Relaxed crystal structures

BeAlH5 (P21), relaxed in HSE06:
{"group": "P2_1", "cell": {"a": 4.656, "b": 4.262, "c": 6.214, "beta": 92.82}, "sites": [["Be", "2a", -0.0024, 0, 0.3792], ["Al", "2a", 0.2432, 0.7598, 0.0007], ["H", "2a", 0.0565, 0.4506, 0.0913], ["H", "2a", 0.1237, 0.2345, 0.5174], ["H", "2a", 0.2525, 0.6066, 0.745], ["H", "2a", 0.2392, 0.9168, 0.2555], ["H", "2a", 0.4484, 0.0663, 0.9191]]}

Na3AlH6 (Fm-3m), relaxed in HSE06:
{"group": "Fm-3m", "cell": {"a": 7.712}, "sites": [["Al", "4a", 0, 0, 0], ["Na", "4b", 0.5, 0.5, 0.5], ["Na", "8c", 0.25, 0.25, 0.25], ["H", "24e", 0.2253, 0, 0]]}

K3AlH6 (Fm-3m), relaxed in HSE06:
{"group": "Fm-3m", "cell": {"a": 8.501}, "sites": [["Al", "4a", 0, 0, 0], ["K", "4b", 0.5, 0.5, 0.5], ["K", "8c", 0.25, 0.25, 0.25], ["H", "24e", 0.2074, 0, 0]]}

NaAlH4 (P21/c), relaxed in HSE06:
{"group": "P2_1/c", "cell": {"a": 5.321, "b": 4.627, "c": 5.058, "beta": 102.56}, "sites": [["Al", "2a", 0, 0, 0], ["Na", "2d", 0.5, 0, 0.5], ["H", "4e", -0.0955, 0.2211, 0.2519], ["H", "4e", 0.2999, 0.1204, 0.085]]}

K2AlH5 (P4/mmm), relaxed in HSE06:
{"group": "P4/mmm", "cell": {"a": 5.853, "c": 3.626}, "sites": [["Al", "1a", 0, 0, 0], ["K", "2e", 0, 0.5, 0.5], ["H", "1b", 0, 0, 0.5], ["H", "4j", 0.2095, 0.2095, 0]]}

Cs2AlH5 (P4/mmm), relaxed in r2SCAN:
{"group": "P4/mmm", "cell": {"a": 6.41, "c": 3.875}, "sites": [["Al", "1a", 0, 0, 0], ["Cs", "2e", 0, 0.5, 0.5], ["H", "1b", 0, 0, 0.5], ["H", "4j", 0.1906, 0.1906, 0]]}

AlHTe (Pmn21), relaxed in HSE06:
{"group": "Pmn2_1", "cell": {"a": 4.137, "b": 7.439, "c": 5.411}, "sites": [["Al", "2a", 0, 0.145, 0], ["Te", "2a", 0, -0.1816, -0.1943], ["H", "2a", 0, 0.302, -0.196]]}

AlHTe (P3m1), relaxed in HSE06:
{"group": "P3m1", "cell": {"a": 4.101, "c": 5.898}, "sites": [["Al", "1a", 0, 0, 0.2226], ["Te", "1b", "1/3", "2/3", 0.0174], ["H", "1a", 0, 0, 0.4899]]}

AlHTe (Pmn21), relaxed in HSE06:
{"group": "Pmn2_1", "cell": {"a": 4.083, "b": 6.248, "c": 6.552}, "sites": [["Al", "2a", 0, 0.0919, 0], ["Te", "2a", 0, 0.1605, -0.402], ["H", "2a", 0, 0.3163, 0.1103]]}

AlHTe (Pmn21), relaxed in HSE06:
{"group": "Pmn2_1", "cell": {"a": 4.096, "b": 11.088, "c": 6.574}, "sites": [["Al", "2a", 0, 0.0538, 0], ["Al", "2a", 0, 0.5538, 0.2408], ["H", "2a", 0, 0.18, 0.1101], ["H", "2a", 0, 0.682, 0.3461], ["Te", "2a", 0, 0.0879, 0.5985], ["Te", "2a", 0, 0.5873, 0.8389]]}

K3Al2H9 (P-3m1), relaxed in r2SCAN:
{"group": "P-3m1", "cell": {"a": 5.463, "c": 7}, "sites": [["K", "1a", 0, 0, 0], ["K", "2d", "1/3", "2/3", 0.6467], ["Al", "2d", "1/3", "2/3", 0.1655], ["H", "3e", 0.5, 0, 0], ["H", "6i", 0.1818, -0.1818, 0.2869]]}

AlHTe (Pnnm), relaxed in HSE06:
{"group": "Pnnm", "cell": {"a": 5.405, "b": 13.163, "c": 4.143}, "sites": [["Al", "4g", 0.4904, 0.3329, 0], ["Te", "4g", 0.2959, 0.1481, 0], ["H", "4g", 0.2942, 0.4219, 0]]}

AlHTe (Pca21), relaxed in HSE06:
{"group": "Pca2_1", "cell": {"a": 6.752, "b": 7.377, "c": 6.568}, "sites": [["Al", "4a", 0.0766, 0.1442, 0], ["Te", "4a", 0.0445, 0.1866, 0.4024], ["H", "4a", -0.0482, 0.2984, -0.1062]]}
